Relaxed structures from a DFT study of C on Si's site at the Frank partial of interstitial type in Si (Fd-3m)

They can include metastable forms and reference structures, such as a clean host or a free molecule. Learned potentials proposed many of the starting structures, and made any amorphous part.

The defect in the dipole's cell (CSi623), relaxed in r2SCAN:
624
Lattice="20.0514 -20.3168 -0.0005 20.2121 20.3168 -0.0013 0 0 15.3992" pbc="T T T"
Si 25.356 -12.39 0.02
Si 18.65 -9.759 0.018
Si 14.134 -9.168 0.003
Si 20.895 -9.011 0.038
Si 14.142 -6.78 0.042
Si 25.567 6.789 0.041
Si 18.796 9.021 0.039
Si 25.596 9.183 0.002
Si 21.046 9.772 0.017
Si 14.331 12.405 0.02
Si 25.366 -10.047 0.058
Si 27.649 -9.517 0.103
Si 27.647 -7.134 0.118
Si 20.921 -6.661 0.078
Si 29.912 -6.552 0.13
Si 23.198 -5.971 0.099
Si 16.376 -5.916 0.067
Si 23.242 -3.595 0.139
Si 16.388 -3.536 0.118
Si 11.809 -2.826 0.12
Si 18.662 -2.746 0.128
Si 21.036 2.748 0.128
Si 27.896 2.826 0.119
Si 23.315 3.531 0.117
Si 16.45 3.599 0.14
Si 23.331 5.913 0.066
Si 16.492 5.978 0.1
Si 9.771 6.564 0.132
Si 18.771 6.669 0.078
Si 12.036 7.144 0.119
Si 12.023 9.528 0.103
Si 14.31 10.06 0.058
Si 29.932 -4.155 0.175
Si 25.527 -2.885 0.167
Si 18.71 -0.373 0.192
Si 20.985 0.375 0.192
Si 14.167 2.879 0.168
Si 9.753 4.165 0.177
Si 25.519 -0.462 0.278
Si 14.182 0.448 0.28
Si 11.918 -0.306 0.425
Si 27.779 0.307 0.424
Si 8.299 -1.34 1.472
Si 31.389 1.354 1.471
Si 6.011 -1.134 1.597
Si 33.677 1.151 1.597
Si 35.845 -1.94 1.739
Si 33.734 -1.111 1.656
Si 5.952 1.127 1.655
Si 3.842 1.959 1.739
Si 37.811 1.986 1.732
Si 22.086 18.355 1.732
Si 19.749 -19.131 1.756
Si 17.56 -15.989 1.837
Si 6.387 -4.766 1.839
Si 8.507 -3.636 1.837
Si 31.19 3.651 1.839
Si 33.308 4.784 1.84
Si 22.129 16.013 1.834
Si 19.942 19.171 1.751
Si 24.112 -16.058 1.871
Si 19.753 -15.195 1.854
Si 13.086 -13.207 1.868
Si 26.436 -13.248 1.947
Si 19.754 -12.867 1.897
Si 15.27 -12.232 1.891
Si 21.988 -12.143 1.917
Si 15.288 -9.876 1.932
Si 10.844 -9.576 1.904
Si 10.868 -7.2 1.891
Si 33.326 -4.726 1.897
Si 35.623 -4.24 1.868
Si 6.357 4.742 1.899
Si 28.847 7.213 1.887
Si 22.198 9.032 1.944
Si 28.91 9.593 1.896
Si 24.429 9.89 1.921
Si 17.702 12.158 1.918
Si 24.433 12.248 1.885
Si 19.937 12.888 1.896
Si 26.618 13.224 1.864
Si 13.245 13.264 1.945
Si 19.935 15.22 1.852
Si 28.719 -10.436 2.039
Si 22.005 -9.809 1.96
Si 24.276 -9.181 1.987
Si 17.512 -9.026 1.99
Si 30.993 -7.489 2.041
Si 24.301 -6.818 2.022
Si 17.524 -6.67 1.994
Si 26.581 -6.199 2.048
Si 12.992 -6.046 1.977
Si 19.782 -5.888 2.009
Si 12.975 -3.609 2.039
Si 24.469 2.748 2.05
Si 19.882 3.527 2.049
Si 26.73 3.609 2.035
Si 19.914 5.892 2.007
Si 26.723 6.048 1.97
Si 13.104 6.205 2.046
Si 22.178 6.669 1.987
Si 15.384 6.827 2.021
Si 8.688 7.5 2.043
Si 15.403 9.192 1.984
Si 17.68 9.821 1.96
Si 10.939 10.448 2.035
Si 26.62 -3.791 2.083
Si 19.813 -3.525 2.05
Si 28.898 -3.146 2.136
Si 15.241 -2.77 2.063
Si 22.099 -2.79 2.068
Si 22.124 -0.413 2.124
Si 17.57 0.414 2.125
Si 17.594 2.793 2.068
Si 10.79 3.154 2.135
Si 13.069 3.794 2.081
Si 15.31 -0.365 2.184
Si 24.39 0.351 2.176
Si 28.814 -0.707 2.424
Si 10.879 0.713 2.425
Si 8.827 -0.07 3.335
Si 30.864 0.085 3.334
Si 5.031 -1.921 3.544
Si 34.653 1.944 3.544
Si 32.537 -1.579 3.578
Si 2.876 -1.148 3.647
Si 36.809 1.179 3.648
Si 7.154 1.597 3.574
Si 20.753 -18.312 3.689
Si 36.844 -1.136 3.663
Si 2.836 1.168 3.664
Si 18.929 18.361 3.678
Si 20.815 -15.96 3.796
Si 23.042 -15.257 3.799
Si 16.467 -15.221 3.768
Si 16.435 -12.9 3.815
Si 23.073 -12.946 3.841
Si 18.649 -12.095 3.829
Si 12.001 -10.232 3.837
Si 9.713 -6.543 3.803
Si 5.181 -4.212 3.754
Si 9.729 -4.153 3.787
Si 32.243 -3.866 3.82
Si 7.442 3.882 3.819
Si 29.97 4.167 3.789
Si 34.512 4.234 3.756
Si 29.994 6.558 3.803
Si 32.132 7.721 3.798
Si 27.748 10.25 3.815
Si 21.05 12.114 3.824
Si 27.788 12.615 3.795
Si 23.264 12.922 3.806
Si 16.612 12.962 3.84
Si 23.225 15.245 3.764
Si 16.642 15.277 3.796
Si 18.858 16.018 3.773
Si 25.35 -12.389 3.873
Si 25.328 -10.046 3.93
Si 14.186 -9.172 3.891
Si 20.893 -9.018 3.891
Si 14.15 -6.788 3.902
Si 20.916 -6.667 3.934
Si 23.328 5.912 3.916
Si 16.492 5.98 3.949
Si 18.772 6.67 3.928
Si 25.563 6.788 3.891
Si 18.796 9.022 3.887
Si 25.585 9.181 3.851
Si 21.047 9.773 3.865
Si 14.315 10.059 3.908
Si 14.332 12.403 3.87
Si 18.654 -9.764 3.959
Si 27.624 -9.517 3.964
Si 27.642 -7.136 3.971
Si 29.908 -6.554 3.982
Si 16.395 -5.965 3.952
Si 23.192 -5.974 3.951
Si 29.93 -4.156 4.026
Si 16.397 -3.565 3.989
Si 23.239 -3.598 3.99
Si 25.524 -2.888 4.017
Si 11.803 -2.82 3.97
Si 18.661 -2.749 3.981
Si 18.709 -0.375 4.043
Si 20.983 0.372 4.042
Si 21.034 2.746 3.978
Si 27.897 2.826 3.97
Si 14.164 2.889 4.016
Si 23.313 3.53 3.967
Si 16.45 3.602 3.989
Si 9.755 4.164 4.026
Si 9.772 6.562 3.982
Si 12.037 7.143 3.969
Si 12.03 9.527 3.953
Si 25.517 -0.465 4.129
Si 14.177 0.464 4.129
Si 11.916 -0.301 4.275
Si 27.777 0.306 4.274
Si 8.299 -1.339 5.322
Si 31.392 1.355 5.323
Si 6.011 -1.134 5.447
Si 33.737 -1.103 5.509
Si 5.953 1.128 5.504
Si 33.681 1.161 5.454
Si 19.746 -19.138 5.601
Si 35.845 -1.94 5.588
Si 3.844 1.961 5.588
Si 37.814 1.994 5.584
Si 22.086 18.355 5.581
Si 19.941 19.166 5.599
Si 24.114 -16.056 5.72
Si 17.563 -15.98 5.689
Si 19.735 -15.14 5.734
Si 13.085 -13.207 5.72
Si 15.268 -12.23 5.747
Si 10.82 -9.576 5.741
Si 10.861 -7.197 5.738
Si 6.385 -4.765 5.689
Si 33.327 -4.728 5.747
Si 35.623 -4.24 5.718
Si 8.505 -3.635 5.688
Si 31.192 3.651 5.692
Si 6.359 4.742 5.747
Si 33.312 4.786 5.692
Si 28.841 7.212 5.736
Si 28.895 9.592 5.738
Si 24.432 12.248 5.735
Si 19.938 12.887 5.746
Si 26.615 13.225 5.714
Si 19.935 15.219 5.702
Si 22.13 16.012 5.683
Si 26.436 -13.249 5.796
Si 19.724 -12.786 5.795
Si 21.978 -12.141 5.765
Si 15.366 -9.882 5.832
Si 12.985 -6.04 5.823
Si 26.719 6.046 5.819
Si 22.177 6.67 5.837
Si 22.196 9.033 5.795
Si 15.405 9.192 5.835
Si 17.682 9.821 5.81
Si 24.426 9.89 5.773
Si 17.703 12.157 5.768
Si 13.247 13.263 5.794
Si 28.727 -10.437 5.882
Si 21.909 -9.814 5.858
Si 24.213 -9.185 5.867
Si 30.994 -7.489 5.89
Si 24.288 -6.829 5.875
Si 17.554 -6.739 5.894
Si 26.571 -6.207 5.9
Si 19.776 -5.887 5.863
Si 26.612 -3.8 5.933
Si 12.971 -3.603 5.886
Si 19.811 -3.524 5.901
Si 22.094 -2.796 5.918
Si 15.232 -2.749 5.901
Si 24.466 2.745 5.899
Si 17.593 2.796 5.917
Si 19.881 3.529 5.898
Si 26.727 3.607 5.884
Si 13.07 3.797 5.933
Si 19.914 5.893 5.856
Si 13.105 6.206 5.897
Si 15.385 6.828 5.871
Si 8.688 7.5 5.892
Si 10.944 10.447 5.881
Si 28.892 -3.151 5.986
Si 15.306 -0.35 6.026
Si 22.122 -0.417 5.975
Si 24.387 0.347 6.026
Si 17.57 0.418 5.973
Si 10.79 3.155 5.986
Si 17.672 -9.13 6.073
Si 28.811 -0.711 6.273
Si 10.878 0.715 6.275
Si 8.826 -0.069 7.185
Si 30.86 0.082 7.182
Si 5.033 -1.923 7.394
Si 32.534 -1.582 7.425
Si 7.154 1.597 7.424
Si 34.665 1.97 7.395
Si 20.756 -18.327 7.528
Si 2.879 -1.151 7.496
Si 36.844 -1.136 7.511
Si 2.841 1.163 7.512
Si 36.81 1.178 7.496
Si 18.929 18.361 7.528
Si 20.825 -15.983 7.623
Si 23.044 -15.254 7.646
Si 16.502 -15.167 7.616
Si 5.181 -4.213 7.605
Si 9.728 -4.152 7.637
Si 29.964 4.163 7.637
Si 34.539 4.269 7.604
Si 32.122 7.718 7.644
Si 27.787 12.615 7.644
Si 23.225 15.245 7.614
Si 16.642 15.277 7.645
Si 18.859 16.017 7.623
Si 23.067 -12.942 7.691
Si 16.487 -12.822 7.659
Si 25.347 -12.39 7.72
Si 18.643 -11.767 7.684
Si 11.962 -10.235 7.666
C 18.643 -9.777 7.716
Si 14.126 -9.177 7.702
Si 20.559 -9.126 7.734
Si 14.144 -6.784 7.742
Si 9.711 -6.542 7.652
Si 32.243 -3.868 7.668
Si 7.443 3.883 7.669
Si 29.987 6.555 7.651
Si 25.563 6.788 7.741
Si 18.796 9.022 7.738
Si 25.584 9.182 7.701
Si 21.046 9.773 7.717
Si 27.748 10.25 7.665
Si 21.05 12.114 7.675
Si 14.332 12.403 7.719
Si 23.263 12.923 7.657
Si 16.612 12.962 7.69
Si 25.35 -10.047 7.758
Si 27.639 -9.517 7.802
Si 27.645 -7.137 7.818
Si 20.847 -6.749 7.777
Si 29.91 -6.554 7.83
Si 23.147 -6.032 7.799
Si 16.377 -5.905 7.767
Si 23.21 -3.638 7.839
Si 16.385 -3.526 7.819
Si 11.802 -2.818 7.82
Si 18.659 -2.74 7.828
Si 21.034 2.749 7.827
Si 27.891 2.82 7.819
Si 23.313 3.531 7.817
Si 16.45 3.602 7.84
Si 23.328 5.912 7.766
Si 16.492 5.98 7.799
Si 9.773 6.563 7.832
Si 18.772 6.67 7.778
Si 12.037 7.143 7.819
Si 12.03 9.527 7.802
Si 14.316 10.059 7.758
Si 29.931 -4.157 7.875
Si 25.503 -2.913 7.867
Si 18.709 -0.368 7.891
Si 20.984 0.376 7.891
Si 14.164 2.889 7.867
Si 9.756 4.165 7.876
Si 25.505 -0.481 7.978
Si 14.176 0.465 7.979
Si 11.915 -0.3 8.125
Si 27.768 0.294 8.123
Si 8.299 -1.339 9.173
Si 31.389 1.354 9.168
Si 6.011 -1.134 9.297
Si 33.679 1.161 9.29
Si 19.746 -19.136 9.447
Si 17.671 -9.133 9.367
Si 35.844 -1.94 9.436
Si 33.737 -1.103 9.35
Si 5.953 1.128 9.354
Si 3.844 1.962 9.437
Si 37.814 1.994 9.428
Si 22.087 18.355 9.431
Si 19.941 19.167 9.447
Si 17.561 -15.98 9.531
Si 19.734 -15.14 9.521
Si 6.385 -4.765 9.54
Si 8.505 -3.635 9.539
Si 31.193 3.65 9.534
Si 33.313 4.786 9.534
Si 22.13 16.012 9.534
Si 24.114 -16.055 9.567
Si 13.086 -13.208 9.562
Si 26.436 -13.249 9.643
Si 19.726 -12.787 9.554
Si 15.269 -12.231 9.577
Si 21.979 -12.141 9.623
Si 15.365 -9.883 9.566
Si 21.909 -9.812 9.609
Si 10.821 -9.576 9.59
Si 10.861 -7.198 9.586
Si 17.554 -6.743 9.629
Si 33.327 -4.728 9.595
Si 35.623 -4.24 9.567
Si 6.359 4.742 9.597
Si 28.841 7.212 9.586
Si 22.196 9.033 9.646
Si 28.895 9.592 9.59
Si 24.426 9.89 9.624
Si 17.703 12.157 9.618
Si 24.432 12.248 9.586
Si 19.938 12.887 9.596
Si 26.615 13.225 9.565
Si 13.247 13.262 9.643
Si 19.935 15.219 9.552
Si 28.727 -10.437 9.729
Si 24.213 -9.185 9.654
Si 30.994 -7.489 9.739
Si 24.288 -6.829 9.716
Si 26.571 -6.208 9.744
Si 12.985 -6.04 9.667
Si 19.775 -5.889 9.699
Si 12.97 -3.603 9.734
Si 19.81 -3.525 9.746
Si 15.231 -2.748 9.749
Si 24.466 2.745 9.748
Si 19.881 3.529 9.749
Si 26.727 3.607 9.733
Si 19.914 5.893 9.707
Si 26.719 6.046 9.669
Si 13.105 6.207 9.747
Si 22.177 6.67 9.687
Si 15.385 6.828 9.721
Si 8.688 7.5 9.741
Si 15.406 9.192 9.685
Si 17.682 9.821 9.66
Si 10.945 10.447 9.73
Si 26.612 -3.8 9.781
Si 28.892 -3.151 9.833
Si 22.093 -2.796 9.766
Si 22.122 -0.417 9.822
Si 17.569 0.418 9.824
Si 17.593 2.796 9.768
Si 10.79 3.155 9.836
Si 13.07 3.797 9.783
Si 15.305 -0.35 9.878
Si 24.387 0.348 9.875
Si 28.811 -0.712 10.122
Si 10.878 0.715 10.126
Si 8.826 -0.069 11.036
Si 30.862 0.083 11.029
Si 5.031 -1.921 11.244
Si 34.652 1.944 11.243
Si 32.536 -1.58 11.271
Si 2.876 -1.147 11.345
Si 36.808 1.179 11.342
Si 7.154 1.597 11.274
Si 20.753 -18.31 11.368
Si 20.814 -15.957 11.449
Si 36.844 -1.136 11.359
Si 2.836 1.169 11.36
Si 18.929 18.362 11.377
Si 23.042 -15.256 11.492
Si 16.466 -15.221 11.465
Si 16.435 -12.901 11.502
Si 23.074 -12.945 11.541
Si 18.649 -12.095 11.525
Si 12.002 -10.232 11.496
Si 18.654 -9.762 11.475
Si 14.187 -9.172 11.514
Si 9.713 -6.543 11.501
Si 5.181 -4.211 11.455
Si 9.729 -4.152 11.487
Si 32.243 -3.867 11.515
Si 7.442 3.883 11.518
Si 29.97 4.167 11.483
Si 34.512 4.234 11.453
Si 29.994 6.558 11.498
Si 32.132 7.721 11.49
Si 27.748 10.25 11.516
Si 21.05 12.114 11.525
Si 27.788 12.615 11.494
Si 23.264 12.923 11.507
Si 16.612 12.963 11.54
Si 23.225 15.245 11.464
Si 16.642 15.277 11.495
Si 18.858 16.018 11.473
Si 25.351 -12.389 11.568
Si 25.33 -10.045 11.586
Si 27.625 -9.517 11.64
Si 20.892 -9.019 11.583
Si 14.151 -6.788 11.581
Si 20.915 -6.667 11.621
Si 16.396 -5.963 11.579
Si 23.192 -5.975 11.647
Si 16.397 -3.564 11.646
Si 23.328 5.911 11.615
Si 16.492 5.98 11.65
Si 18.772 6.67 11.629
Si 25.564 6.788 11.591
Si 18.796 9.022 11.589
Si 25.585 9.181 11.552
Si 21.047 9.773 11.568
Si 14.316 10.059 11.608
Si 14.332 12.403 11.569
Si 27.643 -7.136 11.665
Si 29.909 -6.554 11.678
Si 29.93 -4.156 11.723
Si 23.239 -3.599 11.688
Si 25.524 -2.888 11.715
Si 11.803 -2.82 11.669
Si 18.66 -2.749 11.674
Si 18.708 -0.375 11.74
Si 20.983 0.372 11.74
Si 21.034 2.746 11.677
Si 27.897 2.826 11.667
Si 14.164 2.889 11.718
Si 23.313 3.529 11.666
Si 16.45 3.602 11.69
Si 9.755 4.164 11.727
Si 9.772 6.563 11.681
Si 12.037 7.143 11.669
Si 12.03 9.527 11.651
Si 25.517 -0.465 11.827
Si 14.176 0.464 11.83
Si 11.915 -0.301 11.975
Si 27.777 0.306 11.972
Si 8.3 -1.34 13.023
Si 31.387 1.353 13.019
Si 6.012 -1.134 13.146
Si 33.675 1.151 13.145
Si 33.734 -1.111 13.203
Si 5.952 1.127 13.203
Si 19.749 -19.13 13.292
Si 35.845 -1.94 13.285
Si 3.842 1.959 13.286
Si 37.811 1.986 13.28
Si 22.086 18.355 13.279
Si 19.942 19.172 13.295
Si 24.111 -16.058 13.415
Si 17.559 -15.989 13.384
Si 19.753 -15.195 13.401
Si 13.085 -13.207 13.415
Si 19.753 -12.866 13.448
Si 15.269 -12.232 13.434
Si 10.845 -9.576 13.426
Si 10.868 -7.199 13.433
Si 6.387 -4.766 13.389
Si 33.326 -4.726 13.444
Si 35.623 -4.24 13.416
Si 8.507 -3.636 13.389
Si 31.19 3.65 13.387
Si 6.356 4.743 13.445
Si 33.308 4.784 13.387
Si 28.847 7.213 13.434
Si 28.911 9.593 13.432
Si 24.434 12.248 13.436
Si 19.937 12.888 13.446
Si 26.618 13.224 13.415
Si 19.935 15.22 13.402
Si 22.129 16.013 13.383
Si 26.437 -13.248 13.492
Si 21.988 -12.143 13.47
Si 15.289 -9.876 13.467
Si 22.005 -9.809 13.509
Si 24.276 -9.181 13.533
Si 17.512 -9.026 13.452
Si 17.524 -6.67 13.53
Si 12.992 -6.045 13.513
Si 26.723 6.048 13.518
Si 22.178 6.669 13.537
Si 22.198 9.032 13.496
Si 15.403 9.192 13.536
Si 17.68 9.821 13.511
Si 24.43 9.89 13.475
Si 17.702 12.158 13.468
Si 13.246 13.263 13.493
Si 28.721 -10.436 13.573
Si 30.993 -7.489 13.588
Si 24.301 -6.819 13.569
Si 26.581 -6.199 13.595
Si 19.782 -5.888 13.553
Si 26.62 -3.792 13.631
Si 12.975 -3.609 13.58
Si 19.813 -3.525 13.597
Si 15.241 -2.769 13.587
Si 22.099 -2.79 13.616
Si 24.469 2.748 13.598
Si 17.594 2.793 13.617
Si 19.882 3.527 13.598
Si 26.73 3.609 13.582
Si 13.07 3.794 13.635
Si 19.914 5.892 13.556
Si 13.104 6.205 13.598
Si 15.384 6.827 13.572
Si 8.689 7.5 13.59
Si 10.94 10.448 13.576
Si 28.898 -3.147 13.684
Si 15.31 -0.364 13.72
Si 22.124 -0.413 13.673
Si 17.57 0.414 13.672
Si 24.39 0.351 13.725
Si 10.79 3.154 13.687
Si 28.813 -0.708 13.972
Si 10.879 0.713 13.977
Si 8.826 -0.069 14.886
Si 30.863 0.083 14.882
Si 5.034 -1.925 15.093
Si 32.535 -1.582 15.124
Si 7.152 1.597 15.124
Si 34.652 1.942 15.093
Si 20.758 -18.336 15.228
Si 2.88 -1.154 15.196
Si 36.843 -1.138 15.211
Si 2.843 1.159 15.212
Si 36.807 1.175 15.195
Si 18.932 18.367 15.227
Si 20.83 -15.994 15.323
Si 23.047 -15.26 15.345
Si 16.465 -15.226 15.316
Si 5.182 -4.214 15.304
Si 9.733 -4.156 15.337
Si 29.968 4.167 15.336
Si 34.51 4.231 15.304
Si 32.129 7.72 15.344
Si 27.794 12.615 15.344
Si 23.225 15.245 15.314
Si 16.642 15.279 15.345
Si 18.859 16.022 15.322
Si 16.432 -12.905 15.358
Si 23.078 -12.947 15.39
Si 18.643 -12.096 15.376
Si 11.973 -10.233 15.366
Si 9.72 -6.547 15.352
Si 32.244 -3.869 15.367
Si 7.439 3.884 15.368
Si 29.993 6.558 15.35
Si 27.767 10.25 15.365
Si 21.05 12.114 15.374
Si 23.263 12.923 15.356
Si 16.611 12.964 15.39
